Relaxed surfaces of NiSn (P63/mmc)

Miller indices refer to the conventional cell with roughly a = 3.9 Å, c = 5.1 Å. A slab's termination, or an adsorbate's site, needn't be the most stable one. Unless it was free, the lattice is the bulk crystal's, which may come from another functional.

A (10-10) slab with CO added as an adsorbate (CNi12OSn12), relaxed in RPBE with the first 16 atoms held:
26
Lattice="4.03 5.1331 0 -4.03 5.1331 0 0 0 23.5868" pbc="T T F"
Sn 0 3.85 6.04
Sn 0 8.983 6.04
Ni -2.015 5.143 7.074
Ni 2.015 5.143 7.074
Ni -2.015 7.69 7.074
Ni 2.015 7.69 7.074
Sn 0 1.283 8.205
Sn 0 6.416 8.205
Sn -2.015 3.85 9.36
Sn 2.015 3.85 9.36
Ni 0 0 10.543
Ni 0 2.567 10.543
Ni 0 5.133 10.543
Ni 0 7.7 10.543
Sn -2.015 6.416 11.727
Sn 2.015 6.416 11.727
Sn 0.035 3.85 12.848
Sn -0.035 8.983 12.848
Ni 2.015 5.152 14.018
Ni -2.015 7.681 14.018
Ni -2.015 2.64 14.215
Ni -2.015 5.06 14.215
Sn 0 1.284 15.034
Sn 0 6.417 15.034
C -2.015 3.85 15.687
O -2.015 3.849 16.869
